Relaxed structures from a DFT study of these cases:
- bis(cyclopentadienyl)ruthenium adsorbed on a full inhibitor layer of acetic acid (bound by AcOH → C2H3O2* + ½ H2; 6.7 per nm²) on bare Cu(111)
- bis(cyclopentadienyl)ruthenium adsorbed on a full inhibitor layer of acetic acid (bound by AcOH → C2H3O2* + ½ H2; 6.7 per nm²), less one molecule per cell, on bare Cu(111)
- the reaction RuCp2 → C10H9Ru* + H* (by C-H scission; RuCp2 = bis(cyclopentadienyl)ruthenium) at a full inhibitor layer of acetic acid (bound by AcOH → C2H3O2* + ½ H2; 6.7 per nm²), less one molecule per cell, on bare Cu(111)

They can include metastable forms and reference structures, such as a clean host or a free molecule. Learned potentials proposed many of the starting structures, and made any amorphous part.

A slab (C28Cu108H37O18Ru), relaxed in r2SCAN+rVV10 with the first 54 atoms held:
192
Lattice="13.0813 0 0 -6.5407 11.3288 0 0 0 27.5" pbc="T T F"
Cu 2.907 0 6
Cu 7.267 0 6
Cu 11.628 0 6
Cu 0.727 1.259 6
Cu 5.087 1.259 6
Cu 9.448 1.259 6
Cu -1.454 2.518 6
Cu 2.907 2.518 6
Cu 7.267 2.518 6
Cu 0.727 3.776 6
Cu 5.087 3.776 6
Cu 9.448 3.776 6
Cu -1.454 5.035 6
Cu 2.907 5.035 6
Cu 7.267 5.035 6
Cu -3.634 6.294 6
Cu 0.727 6.294 6
Cu 5.087 6.294 6
Cu -1.454 7.553 6
Cu 2.907 7.553 6
Cu 7.267 7.553 6
Cu -3.634 8.811 6
Cu 0.727 8.811 6
Cu 5.087 8.811 6
Cu -5.814 10.07 6
Cu -1.453 10.07 6
Cu 2.907 10.07 6
Cu 1.454 0 8.055
Cu 5.814 0 8.055
Cu 10.174 0 8.055
Cu -0.727 1.259 8.055
Cu 3.634 1.259 8.055
Cu 7.994 1.259 8.055
Cu 1.454 2.518 8.055
Cu 5.814 2.518 8.055
Cu 10.174 2.518 8.055
Cu -0.727 3.776 8.055
Cu 3.634 3.776 8.055
Cu 7.994 3.776 8.055
Cu -2.907 5.035 8.055
Cu 1.454 5.035 8.055
Cu 5.814 5.035 8.055
Cu -0.727 6.294 8.055
Cu 3.634 6.294 8.055
Cu 7.994 6.294 8.055
Cu -2.907 7.553 8.055
Cu 1.454 7.553 8.055
Cu 5.814 7.553 8.055
Cu -5.087 8.811 8.055
Cu -0.727 8.811 8.055
Cu 3.634 8.811 8.055
Cu -2.907 10.07 8.055
Cu 1.454 10.07 8.055
Cu 5.814 10.07 8.055
Cu 6.504 1.237 10.058
Cu 10.901 1.217 10.132
Cu 0.01 2.498 10.14
Cu 8.743 2.495 10.081
Cu 2.152 3.743 10.099
Cu 6.527 3.758 10.058
Cu 10.886 3.773 10.13
Cu -0.025 5.011 10.134
Cu 4.361 5.014 10.087
Cu 8.704 5 10.118
Cu -2.197 6.276 10.112
Cu 2.149 6.287 10.11
Cu 6.532 6.276 10.107
Cu -0.002 7.549 10.078
Cu 4.342 7.512 10.101
Cu -4.356 7.552 10.092
Cu -2.191 8.812 10.133
Cu 2.19 8.783 10.076
Cu 6.561 8.793 10.094
Cu -0.022 10.053 10.076
Cu 4.354 10.063 10.088
Cu -2.208 11.319 10.14
Cu 2.18 11.318 10.085
Cu 2.166 1.255 10.16
Cu 4.335 2.498 10.157
Cu -4.373 10.058 10.164
Cu 6.542 11.314 10.162
Cu 7.26 0.02 12.039
Cu 7.265 2.471 11.994
Cu 2.902 5.035 12.03
Cu 5.078 8.767 12.019
Cu 11.61 2.487 12.094
Cu 5.097 3.772 12.124
Cu 7.241 4.949 12.11
Cu 0.723 6.294 12.131
Cu 9.415 6.257 12.093
Cu -1.426 7.542 12.084
Cu 7.262 7.507 12.114
Cu 0.748 8.83 12.06
Cu 2.916 10.036 12.08
Cu 2.885 0.006 12.168
Cu 9.445 1.226 12.157
Cu 0.681 1.254 12.228
Cu 5.112 1.264 12.18
Cu 2.906 2.559 12.215
Cu 9.427 3.72 12.198
Cu 0.686 3.783 12.189
Cu -1.527 4.997 12.2
Cu 5.065 6.3 12.165
Cu 2.914 7.504 12.19
Cu -3.583 8.788 12.189
Cu 7.246 9.999 12.198
Cu -1.418 10.066 12.162
Cu 5.058 11.283 12.216
O 1.738 9.645 13.744
O 8.212 6.71 13.82
O -0.241 7.085 13.818
O 6.15 4.211 13.863
O 2.763 0.082 14.099
O 5.491 1.118 14.112
O 8.983 1.286 14.065
O 3.013 3.23 14.122
O 9.086 3.531 14.138
O 0.983 4.194 14.115
O 6.832 9.537 14.112
O -1.13 10.199 14.097
O 4.868 10.628 14.113
O 0.789 1.147 14.204
O -1.665 5.399 14.185
O 5.17 6.198 14.169
O 2.766 7.718 14.217
O -3.487 8.433 14.176
C 8.816 2.404 14.64
C 5.699 5.152 14.606
C -0.942 6.333 14.589
C -4.208 7.503 14.587
C 2.189 8.767 14.568
C 1.789 0.579 14.726
C 2.077 3.887 14.666
C 5.753 9.91 14.659
C -1.102 11.316 14.679
H 7.088 2.39 15.796
H 5.116 8.377 15.947
C 8.164 2.369 15.988
H 2.544 5.471 15.969
C -0.873 6.665 16.049
C 1.969 9.073 16.017
H -1.072 3.706 16.11
C 2.296 4.408 16.06
C 5.836 4.964 16.087
C 8.755 7.236 16.058
C 5.487 9.403 16.051
C 1.859 0.473 16.223
H 11.884 1.051 16.191
H 9.074 6.208 16.249
H -1.169 7.71 16.172
H 0.893 9.042 16.202
H 2.31 10.091 16.214
C -1.091 11.299 16.185
H 6.897 4.977 16.337
H 7.704 7.314 16.34
H 5.452 3.981 16.361
H 0.161 6.569 16.383
H 8.412 1.449 16.511
H 3.123 3.895 16.544
H -1.717 10.485 16.546
H -4.531 10.753 16.488
H -0.068 11.13 16.526
H 5.11 0.925 16.583
H 2.741 1.019 16.562
H 8.445 3.232 16.584
H 1.382 4.309 16.647
H 5.312 5.747 16.631
H -1.515 6.014 16.634
H -3.728 7.936 16.635
H 6.408 9.379 16.632
H 4.734 10.006 16.551
H 0.971 0.873 16.707
H 2.479 8.358 16.659
C 11.443 1.711 16.924
C -1.571 3.134 16.879
C 10.756 3.644 17.981
C 10.653 1.337 18.053
H 2.164 2.589 18.185
H -2.476 4.684 18.228
H 10.412 0.329 18.358
C 10.221 2.534 18.707
Ru -0.707 2.441 18.789
C 1.473 2.506 19.006
H 1.231 0.293 19.239
H 1.073 4.643 19.541
C 0.978 1.29 19.565
H 9.597 2.589 19.586
C 0.894 3.595 19.724
C 0.093 1.626 20.635
C 0.041 3.051 20.733
H -0.442 0.928 21.259
H -0.542 3.617 21.444

A slab (C28Cu108H37O18Ru), relaxed in r2SCAN+rVV10 with the first 54 atoms held:
192
Lattice="13.0813 0 0 -6.5407 11.3288 0 0 0 27.5" pbc="T T F"
Cu 2.907 0 6
Cu 7.267 0 6
Cu 11.628 0 6
Cu 0.727 1.259 6
Cu 5.087 1.259 6
Cu 9.448 1.259 6
Cu -1.454 2.518 6
Cu 2.907 2.518 6
Cu 7.267 2.518 6
Cu 0.727 3.776 6
Cu 5.087 3.776 6
Cu 9.448 3.776 6
Cu -1.454 5.035 6
Cu 2.907 5.035 6
Cu 7.267 5.035 6
Cu -3.634 6.294 6
Cu 0.727 6.294 6
Cu 5.087 6.294 6
Cu -1.454 7.553 6
Cu 2.907 7.553 6
Cu 7.267 7.553 6
Cu -3.634 8.811 6
Cu 0.727 8.811 6
Cu 5.087 8.811 6
Cu -5.814 10.07 6
Cu -1.453 10.07 6
Cu 2.907 10.07 6
Cu 1.454 0 8.055
Cu 5.814 0 8.055
Cu 10.174 0 8.055
Cu -0.727 1.259 8.055
Cu 3.634 1.259 8.055
Cu 7.994 1.259 8.055
Cu 1.454 2.518 8.055
Cu 5.814 2.518 8.055
Cu 10.174 2.518 8.055
Cu -0.727 3.776 8.055
Cu 3.634 3.776 8.055
Cu 7.994 3.776 8.055
Cu -2.907 5.035 8.055
Cu 1.454 5.035 8.055
Cu 5.814 5.035 8.055
Cu -0.727 6.294 8.055
Cu 3.634 6.294 8.055
Cu 7.994 6.294 8.055
Cu -2.907 7.553 8.055
Cu 1.454 7.553 8.055
Cu 5.814 7.553 8.055
Cu -5.087 8.811 8.055
Cu -0.727 8.811 8.055
Cu 3.634 8.811 8.055
Cu -2.907 10.07 8.055
Cu 1.454 10.07 8.055
Cu 5.814 10.07 8.055
Cu 6.505 1.238 10.067
Cu 10.905 1.222 10.116
Cu 0.015 2.5 10.13
Cu 8.733 2.51 10.071
Cu 2.155 3.747 10.097
Cu 6.535 3.742 10.074
Cu 10.888 3.778 10.125
Cu -0.024 5.013 10.129
Cu 4.366 5.013 10.085
Cu 8.704 5.007 10.116
Cu -2.195 6.28 10.108
Cu 2.154 6.288 10.109
Cu 6.532 6.275 10.104
Cu 0 7.548 10.073
Cu 4.344 7.513 10.102
Cu -4.358 7.554 10.089
Cu -2.195 8.814 10.13
Cu 2.189 8.782 10.074
Cu 6.56 8.793 10.092
Cu -0.025 10.052 10.075
Cu 4.355 10.064 10.086
Cu -2.211 11.319 10.137
Cu 2.171 11.314 10.072
Cu 2.167 1.256 10.161
Cu 4.334 2.498 10.15
Cu -4.376 10.059 10.164
Cu 6.543 11.315 10.16
Cu 7.279 2.45 12.038
Cu 2.913 5.037 12.03
Cu 5.081 8.771 12.019
Cu 0.706 11.315 12.036
Cu 9.47 1.24 12.089
Cu 11.615 2.498 12.081
Cu 5.104 3.766 12.117
Cu 7.248 4.951 12.104
Cu 0.731 6.298 12.124
Cu 9.419 6.27 12.09
Cu 7.263 7.511 12.109
Cu -1.425 7.552 12.076
Cu 0.752 8.828 12.06
Cu 2.919 10.043 12.074
Cu 2.873 0.007 12.17
Cu 0.68 1.263 12.228
Cu 5.093 1.263 12.172
Cu 2.901 2.562 12.214
Cu 9.451 3.749 12.194
Cu 0.685 3.788 12.179
Cu -1.515 5.015 12.198
Cu 5.069 6.299 12.168
Cu 2.921 7.512 12.191
Cu -3.589 8.796 12.192
Cu 7.232 10.008 12.196
Cu -1.427 10.067 12.162
Cu 5.049 11.302 12.215
O 8.357 1.528 13.757
O 8.213 6.713 13.821
O -0.215 7.113 13.813
O 1.788 9.689 13.765
O 6.217 4.224 13.852
O 2.725 0.056 14.103
O 5.365 1.143 14.119
O 3.019 3.289 14.109
O 0.967 4.204 14.103
O 6.757 9.54 14.101
O -1.12 10.223 14.095
O 4.842 10.715 14.139
O 0.774 1.159 14.21
O 9.186 3.56 14.197
O -1.662 5.448 14.184
O 5.175 6.178 14.178
O 2.772 7.733 14.219
O -3.506 8.45 14.187
C 8.616 2.509 14.554
C 2.081 3.953 14.641
C 5.734 5.145 14.604
C -0.937 6.382 14.584
C -4.22 7.512 14.592
C 2.198 8.783 14.576
C 5.377 0.012 14.679
C 1.752 0.555 14.73
C 5.699 9.951 14.664
H 2.597 5.616 15.81
H 7.055 2.274 15.92
H 4.977 8.432 15.922
C 8.145 2.319 15.958
H -1.216 3.835 16.025
C 2.323 4.57 15.991
C -0.895 6.744 16.038
C 1.932 9.049 16.027
C 5.423 9.425 16.047
C 5.87 4.934 16.082
C 8.734 7.24 16.061
H -1.232 7.779 16.132
C 1.787 0.377 16.222
H 11.919 1.183 16.151
H 0.85 9.07 16.165
C -1.169 11.31 16.186
H 8.509 1.363 16.332
H 5.452 3.96 16.337
H 6.93 4.909 16.335
H 9.079 6.221 16.252
H 7.679 7.289 16.333
H 2.316 10.039 16.279
H 0.138 6.695 16.385
H -4.695 10.635 16.431
H 3.142 4.08 16.511
H -1.831 10.515 16.527
H -0.159 11.094 16.54
H 2.703 0.827 16.607
H 5.058 0.941 16.592
H 8.481 3.122 16.606
H 1.41 4.539 16.584
H 5.367 5.722 16.638
H -1.52 6.084 16.632
H -3.773 7.953 16.647
H 6.348 9.317 16.61
H 4.724 10.066 16.579
H 0.923 0.82 16.712
H 2.38 8.29 16.664
C -1.65 3.245 16.82
C 11.456 1.823 16.887
C 10.687 3.725 17.942
C 10.732 1.418 18.05
H 2.165 2.618 17.953
H -2.603 4.758 18.18
H 10.569 0.402 18.38
Ru -0.67 2.64 18.705
C 10.248 2.595 18.702
C 1.52 2.666 18.813
H 1.204 4.867 19.082
H 1.236 0.512 19.346
C 1.007 3.857 19.409
C 1.025 1.55 19.551
H 9.656 2.626 19.604
C 0.193 3.477 20.519
C 0.205 2.051 20.608
H -0.338 4.149 21.177
H -0.315 1.457 21.344

A slab (C18Cu108H27O18), relaxed in r2SCAN+rVV10 with the first 54 atoms held:
171
Lattice="13.0813 0 0 -6.5407 11.3288 0 0 0 25" pbc="T T F"
Cu 2.907 0 6
Cu 7.267 0 6
Cu 11.628 0 6
Cu 0.727 1.259 6
Cu 5.087 1.259 6
Cu 9.448 1.259 6
Cu -1.454 2.518 6
Cu 2.907 2.518 6
Cu 7.267 2.518 6
Cu 0.727 3.776 6
Cu 5.087 3.776 6
Cu 9.448 3.776 6
Cu -1.454 5.035 6
Cu 2.907 5.035 6
Cu 7.267 5.035 6
Cu -3.634 6.294 6
Cu 0.727 6.294 6
Cu 5.087 6.294 6
Cu -1.454 7.553 6
Cu 2.907 7.553 6
Cu 7.267 7.553 6
Cu -3.634 8.811 6
Cu 0.727 8.811 6
Cu 5.087 8.811 6
Cu -5.814 10.07 6
Cu -1.453 10.07 6
Cu 2.907 10.07 6
Cu 1.454 0 8.056
Cu 5.814 0 8.056
Cu 10.174 0 8.056
Cu -0.727 1.259 8.056
Cu 3.634 1.259 8.056
Cu 7.994 1.259 8.056
Cu 1.454 2.518 8.056
Cu 5.814 2.518 8.056
Cu 10.174 2.518 8.056
Cu -0.727 3.776 8.056
Cu 3.634 3.776 8.056
Cu 7.994 3.776 8.056
Cu -2.907 5.035 8.056
Cu 1.454 5.035 8.056
Cu 5.814 5.035 8.056
Cu -0.727 6.294 8.056
Cu 3.634 6.294 8.056
Cu 7.994 6.294 8.056
Cu -2.907 7.553 8.056
Cu 1.454 7.553 8.056
Cu 5.814 7.553 8.056
Cu -5.087 8.811 8.056
Cu -0.727 8.811 8.056
Cu 3.634 8.811 8.056
Cu -2.907 10.07 8.056
Cu 1.454 10.07 8.056
Cu 5.814 10.07 8.056
Cu 2.178 1.238 10.126
Cu 6.527 1.244 10.09
Cu 10.865 1.241 10.072
Cu 0.005 2.47 10.084
Cu 4.34 2.51 10.134
Cu 8.718 2.525 10.082
Cu 2.187 3.765 10.095
Cu 6.539 3.753 10.087
Cu 10.882 3.783 10.114
Cu -0.019 5.007 10.063
Cu 4.349 5.032 10.136
Cu 8.707 5.028 10.145
Cu -2.199 6.276 10.147
Cu 2.196 6.278 10.11
Cu -0.027 7.526 10.058
Cu 2.192 8.789 10.081
Cu 6.539 8.801 10.137
Cu -4.356 10.033 10.133
Cu -0.016 10.05 10.065
Cu 4.339 10.038 10.098
Cu -2.189 11.315 10.112
Cu 2.15 11.307 10.105
Cu 6.538 11.297 10.076
Cu 6.528 6.299 10.154
Cu 4.355 7.534 10.16
Cu 8.696 7.536 10.158
Cu -2.19 8.781 10.153
Cu 0.689 3.717 12.048
Cu 0.724 6.249 12.02
Cu 0.721 8.752 12.007
Cu 11.569 0.01 12.051
Cu 9.451 1.235 12.103
Cu 5.086 1.307 12.136
Cu 7.298 2.462 12.081
Cu 11.619 2.462 12.062
Cu 5.097 3.772 12.111
Cu 7.261 5.013 12.126
Cu 5.055 8.849 12.142
Cu -1.432 10.029 12.13
Cu -5.83 10.096 12.135
Cu 2.861 10.077 12.144
Cu -3.59 11.305 12.122
Cu 0.675 11.252 12.11
Cu 0.669 1.234 12.159
Cu 2.864 2.509 12.177
Cu 9.484 3.758 12.18
Cu -1.421 4.964 12.173
Cu 2.854 5.006 12.184
Cu 5.028 6.302 12.212
Cu 9.429 6.261 12.18
Cu -1.403 7.497 12.186
Cu 2.853 7.548 12.187
Cu 7.236 7.583 12.244
Cu -3.604 8.783 12.202
O 8.269 1.654 13.795
O 6.335 4.226 13.815
O -0.49 10.551 13.871
O -5.881 11.326 13.907
O 5.322 1.326 14.117
O 2.592 2.635 14.134
O 2.518 4.875 14.143
O -0.819 4.983 14.076
O -3.616 6.357 14.126
O -0.665 7.223 14.052
O 2.427 7.805 14.098
O -3.289 8.578 14.136
O 5.125 9.033 14.076
O 2.488 10.053 14.075
O -3.655 11.241 14.085
O 9.441 3.519 14.178
O 5.093 6.036 14.224
O 7.08 7.953 14.227
C 5.648 0.213 14.581
C 8.832 2.508 14.575
C 5.794 5.085 14.61
C -0.562 6.093 14.619
C -4.792 11.3 14.589
C 2.55 3.754 14.715
C -3.411 7.459 14.702
C 6.06 8.495 14.728
C 2.386 8.938 14.655
H 1.05 6.149 15.942
C 8.748 2.208 16.041
C -0.037 6.083 16.026
C 6.078 4.881 16.068
C 2.139 8.959 16.139
C -4.908 11.299 16.084
C -0.956 11.307 16.06
H 9.214 1.237 16.219
C 2.546 3.72 16.224
H 7.141 5.081 16.229
C -3.306 7.438 16.204
C 5.886 8.506 16.223
H -1.585 10.433 16.235
H 7.698 2.121 16.326
H 5.895 3.838 16.329
H 1.056 8.964 16.286
H 0.684 0.395 16.403
H 4.994 7.919 16.449
H -4.85 10.261 16.421
H 0.044 11.084 16.433
H 2.471 0.514 16.515
H -0.306 5.16 16.534
H -2.567 8.165 16.537
H 5.176 0.845 16.576
H 3.293 3.003 16.564
H 9.24 2.98 16.627
H 1.571 3.369 16.569
H 2.745 4.704 16.64
H -3.06 6.44 16.561
H -0.39 6.951 16.578
H -4.276 7.726 16.617
H 2.539 8.064 16.611
H 5.704 9.526 16.562
H 2.56 9.857 16.587
H 5.478 5.542 16.687
H 6.741 8.079 16.741

A slab (C28Cu108H37O18Ru), relaxed in r2SCAN+rVV10 with the first 54 atoms held:
192
Lattice="13.0813 0 0 -6.5407 11.3288 0 0 0 27.5" pbc="T T F"
Cu 2.907 0 6
Cu 7.267 0 6
Cu 11.628 0 6
Cu 0.727 1.259 6
Cu 5.087 1.259 6
Cu 9.448 1.259 6
Cu -1.454 2.518 6
Cu 2.907 2.518 6
Cu 7.267 2.518 6
Cu 0.727 3.776 6
Cu 5.087 3.776 6
Cu 9.448 3.776 6
Cu -1.454 5.035 6
Cu 2.907 5.035 6
Cu 7.267 5.035 6
Cu -3.634 6.294 6
Cu 0.727 6.294 6
Cu 5.087 6.294 6
Cu -1.454 7.553 6
Cu 2.907 7.553 6
Cu 7.267 7.553 6
Cu -3.634 8.811 6
Cu 0.727 8.811 6
Cu 5.087 8.811 6
Cu -5.814 10.07 6
Cu -1.453 10.07 6
Cu 2.907 10.07 6
Cu 1.454 0 8.055
Cu 5.814 0 8.055
Cu 10.174 0 8.055
Cu -0.727 1.259 8.055
Cu 3.634 1.259 8.055
Cu 7.994 1.259 8.055
Cu 1.454 2.518 8.055
Cu 5.814 2.518 8.055
Cu 10.174 2.518 8.055
Cu -0.727 3.776 8.055
Cu 3.634 3.776 8.055
Cu 7.994 3.776 8.055
Cu -2.907 5.035 8.055
Cu 1.454 5.035 8.055
Cu 5.814 5.035 8.055
Cu -0.727 6.294 8.055
Cu 3.634 6.294 8.055
Cu 7.994 6.294 8.055
Cu -2.907 7.553 8.055
Cu 1.454 7.553 8.055
Cu 5.814 7.553 8.055
Cu -5.087 8.811 8.055
Cu -0.727 8.811 8.055
Cu 3.634 8.811 8.055
Cu -2.907 10.07 8.055
Cu 1.454 10.07 8.055
Cu 5.814 10.07 8.055
Cu -0.009 5.005 10.04
Cu 2.164 1.235 10.14
Cu 10.902 1.235 10.07
Cu 6.521 1.262 10.096
Cu -0.013 2.483 10.087
Cu 8.709 2.521 10.072
Cu 2.201 3.754 10.093
Cu 6.523 3.758 10.09
Cu 10.89 3.759 10.103
Cu 4.355 5.016 10.149
Cu 8.715 5.038 10.08
Cu -2.191 6.3 10.12
Cu 2.201 6.264 10.117
Cu 6.511 6.319 10.123
Cu -0.023 7.526 10.083
Cu 8.688 7.551 10.149
Cu 2.191 8.779 10.08
Cu -0.023 10.047 10.058
Cu -2.193 11.314 10.128
Cu 2.168 11.294 10.06
Cu 6.54 11.295 10.125
Cu 4.352 2.492 10.156
Cu 4.35 7.538 10.16
Cu -2.202 8.792 10.163
Cu 6.534 8.815 10.159
Cu -4.369 10.036 10.156
Cu 4.357 10.067 10.152
Cu 9.42 1.21 12.01
Cu 0.735 3.715 12.016
Cu 7.251 5.047 12.032
Cu 0.718 6.229 12.025
Cu 0.719 8.783 12.024
Cu 0.728 11.313 12.041
Cu 7.295 2.473 12.131
Cu 9.454 3.788 12.131
Cu -1.442 4.999 12.11
Cu 9.426 6.271 12.122
Cu -1.405 10.036 12.137
Cu 2.85 10.072 12.134
Cu -3.621 11.303 12.141
Cu 11.616 0.051 12.213
Cu 5.133 1.237 12.185
Cu 0.663 1.262 12.184
Cu 2.883 2.464 12.177
Cu 11.551 2.491 12.18
Cu 5.117 3.739 12.156
Cu 2.878 4.979 12.192
Cu 5.042 6.265 12.212
Cu -1.408 7.525 12.214
Cu 2.843 7.522 12.182
Cu 7.215 7.555 12.235
Cu -3.612 8.765 12.231
Cu 5.035 8.85 12.158
Cu -5.819 10.098 12.223
H -2.182 3.811 12.99
O 8.35 3.231 13.736
O -0.115 5.317 13.728
C 11.866 1.476 13.855
O 2.234 9.936 14.031
O -0.879 10.129 14.023
O 5.478 1.033 14.114
O 2.846 2.549 14.128
O 5.57 3.817 14.063
O 2.607 4.776 14.143
O 9.439 6.191 14.055
O 2.347 7.697 14.103
O 5.044 8.836 14.085
O -3.581 11.185 14.067
O 5.073 5.991 14.179
O -0.859 7.361 14.204
O 7.001 7.746 14.197
O -3.437 8.423 14.169
O -5.688 10.458 14.173
H 0.421 2.898 14.434
H 3.741 11.316 14.409
C -0.351 6.276 14.551
C 2.235 8.825 14.645
C -0.998 11.222 14.645
C 11.135 0.588 14.689
C -0.251 2.103 14.719
C 2.747 3.661 14.71
C 5.49 4.918 14.677
C -3.52 7.281 14.686
C 5.994 8.292 14.714
C -4.597 10.802 14.7
C 8.864 2.863 14.863
H 8.257 0.89 15.248
O 9.973 3.286 15.231
H 7 2.093 15.514
C 8.059 1.889 15.657
C 11.651 0.627 16.01
C -0.314 1.531 16.012
H 1.136 5.938 15.973
C 0.048 6.018 15.966
C 5.983 4.932 16.101
H 7.024 5.272 16.071
C 2.036 8.884 16.134
C -1.011 11.142 16.148
C 2.754 3.638 16.218
C -3.444 7.179 16.185
C 5.868 8.332 16.211
C -4.457 10.739 16.195
H -0.367 5.054 16.275
H 0.961 8.962 16.317
H -3.766 9.927 16.42
H 5.952 3.934 16.532
H -3.43 6.134 16.488
H -2.543 7.689 16.53
H 4.901 7.913 16.489
H 5.88 9.376 16.521
H 2.521 9.77 16.543
H -1.481 10.212 16.461
H 0.019 11.145 16.51
H 2.526 0.338 16.556
H 5.013 0.673 16.57
H 3.397 2.834 16.573
H 1.735 3.442 16.56
H 3.075 4.597 16.62
H -0.278 6.816 16.628
H -4.305 7.686 16.623
H 2.407 7.981 16.613
H 0.48 1.561 16.744
H 8.362 1.897 16.703
H 5.417 5.634 16.708
H 6.667 7.785 16.705
H -5.411 10.559 16.681
H 4.874 11.234 16.781
Ru 11.128 2.687 16.906
H -1.968 5.401 18.045
H 8.871 3.93 18.285
C -2.017 4.353 18.293
C 9.88 3.58 18.448
C -0.893 3.489 18.546
H 0.146 3.785 18.519
C 10.257 2.238 18.777
C 11.694 2.189 18.877
H 9.582 1.415 18.961
H 12.286 1.325 19.142

A slab (C28Cu108H37O18Ru), relaxed in r2SCAN+rVV10 with the first 54 atoms held:
192
Lattice="13.0813 0 0 -6.5407 11.3288 0 0 0 27.5" pbc="T T F"
Cu 2.907 0 6
Cu 7.267 0 6
Cu 11.628 0 6
Cu 0.727 1.259 6
Cu 5.087 1.259 6
Cu 9.448 1.259 6
Cu -1.454 2.518 6
Cu 2.907 2.518 6
Cu 7.267 2.518 6
Cu 0.727 3.776 6
Cu 5.087 3.776 6
Cu 9.448 3.776 6
Cu -1.454 5.035 6
Cu 2.907 5.035 6
Cu 7.267 5.035 6
Cu -3.634 6.294 6
Cu 0.727 6.294 6
Cu 5.087 6.294 6
Cu -1.454 7.553 6
Cu 2.907 7.553 6
Cu 7.267 7.553 6
Cu -3.634 8.811 6
Cu 0.727 8.811 6
Cu 5.087 8.811 6
Cu -5.814 10.07 6
Cu -1.453 10.07 6
Cu 2.907 10.07 6
Cu 1.454 0 8.055
Cu 5.814 0 8.055
Cu 10.174 0 8.055
Cu -0.727 1.259 8.055
Cu 3.634 1.259 8.055
Cu 7.994 1.259 8.055
Cu 1.454 2.518 8.055
Cu 5.814 2.518 8.055
Cu 10.174 2.518 8.055
Cu -0.727 3.776 8.055
Cu 3.634 3.776 8.055
Cu 7.994 3.776 8.055
Cu -2.907 5.035 8.055
Cu 1.454 5.035 8.055
Cu 5.814 5.035 8.055
Cu -0.727 6.294 8.055
Cu 3.634 6.294 8.055
Cu 7.994 6.294 8.055
Cu -2.907 7.553 8.055
Cu 1.454 7.553 8.055
Cu 5.814 7.553 8.055
Cu -5.087 8.811 8.055
Cu -0.727 8.811 8.055
Cu 3.634 8.811 8.055
Cu -2.907 10.07 8.055
Cu 1.454 10.07 8.055
Cu 5.814 10.07 8.055
Cu 0.004 5.05 10.049
Cu 4.341 0.016 10.079
Cu 2.141 1.233 10.144
Cu 6.532 1.242 10.088
Cu 10.912 1.244 10.109
Cu -0.004 2.484 10.082
Cu 4.33 2.513 10.088
Cu 8.708 2.497 10.059
Cu 10.895 3.732 10.092
Cu 2.17 3.772 10.106
Cu 6.513 3.763 10.09
Cu 8.7 5.015 10.094
Cu -2.198 6.279 10.059
Cu 6.516 6.293 10.145
Cu 0.007 7.544 10.11
Cu 8.691 7.537 10.126
Cu -2.21 8.806 10.057
Cu 2.173 8.788 10.147
Cu -4.366 10.039 10.148
Cu 0.01 10.047 10.073
Cu 2.171 11.293 10.114
Cu 6.548 11.287 10.125
Cu 4.337 5.033 10.169
Cu 2.179 6.295 10.151
Cu 4.36 7.531 10.194
Cu 6.539 8.806 10.161
Cu 4.36 10.043 10.157
Cu -1.484 7.556 12.028
Cu -1.477 10.073 12.002
Cu 9.475 1.217 12.061
Cu 5.086 1.276 12.106
Cu 2.815 2.504 12.11
Cu 7.262 2.488 12.073
Cu 5.051 3.729 12.132
Cu 9.468 3.734 12.083
Cu 0.669 3.798 12.052
Cu -1.484 5.039 12.054
Cu 7.25 4.987 12.099
Cu 9.44 6.216 12.083
Cu -3.584 11.328 12.143
Cu 0.692 11.319 12.119
Cu 11.651 0.018 12.159
Cu 0.66 1.256 12.235
Cu 2.832 5.019 12.194
Cu 0.644 6.304 12.155
Cu 7.282 7.527 12.184
Cu 2.884 7.558 12.205
Cu -3.598 8.753 12.181
Cu 0.659 8.811 12.177
Cu 5.13 8.819 12.209
Cu -5.746 10.1 12.234
Cu 2.896 10.076 12.17
Cu -1.456 2.524 12.308
Cu 5.059 6.225 12.282
H -0.763 3.914 13.001
O 8.751 2.491 13.565
C -0.754 1.519 13.882
O 5.183 2.55 13.905
O 7.231 4.714 14.016
O -3.227 6.069 13.982
O -2.832 8.276 14.021
O 0.071 11.264 13.999
O 2.962 2.411 14.062
O 2.432 4.997 14.111
O 0.504 6.143 14.118
O 0.067 9.022 14.086
O 2.76 9.996 14.135
O -3.224 11.077 14.089
O 5.23 5.707 14.236
O 7.309 7.628 14.151
O 2.836 7.759 14.155
O 5.396 8.795 14.151
O -5.333 10.345 14.182
H 4.276 11.251 14.35
C 4.094 2.464 14.575
H 0.849 2.952 14.578
C -2.867 7.128 14.559
C -0.078 10.161 14.603
C 11.65 0.543 14.657
C 6.268 5.161 14.695
C 1.479 5.583 14.69
C 6.368 8.236 14.727
C 2.83 8.876 14.722
C -4.237 10.654 14.715
C 0.147 2.172 14.825
C 9.178 2.51 14.794
O 10.254 3.053 15.068
H 7.287 1.813 15.462
H 8.648 0.738 15.771
C 8.327 1.785 15.783
H -1.301 6.702 15.854
C 12.14 0.54 15.987
C -2.356 6.976 15.96
C -0.491 10.242 16.045
C 0.152 1.47 16.053
C 4.181 2.471 16.071
H -1.502 10.649 16.06
C 6.431 5.009 16.187
C 1.475 5.54 16.192
C 6.365 8.272 16.229
C 2.861 8.901 16.226
C -4.115 10.457 16.202
H 5.075 1.954 16.418
H 4.233 3.513 16.39
H 6.628 3.962 16.417
H -3.683 9.467 16.355
H 3.282 2.031 16.496
H 0.893 4.662 16.491
H 7.311 5.581 16.487
H -2.877 6.157 16.452
H -2.425 7.898 16.531
H -0.486 9.261 16.514
H 2.492 5.442 16.569
H 0.997 6.429 16.601
H 5.572 7.615 16.586
H 7.319 7.947 16.636
H 3.27 7.972 16.616
H 1.838 9.01 16.592
H 6.134 9.281 16.56
H 3.439 9.756 16.575
H 0.157 10.932 16.586
H -3.452 11.194 16.648
Ru 11.566 2.622 16.748
H 5.559 5.357 16.735
H -5.09 10.49 16.676
H 5.355 11.128 16.735
H 0.935 1.495 16.798
H 8.475 2.188 16.782
H -1.153 5.378 17.746
H 9.457 4.319 17.876
C -1.4 4.374 18.046
C 10.376 3.82 18.151
C -0.463 3.356 18.432
H 0.611 3.469 18.478
C 10.485 2.462 18.583
H 9.669 1.781 18.776
C -1.198 2.176 18.774
H 12.299 1.242 19.122
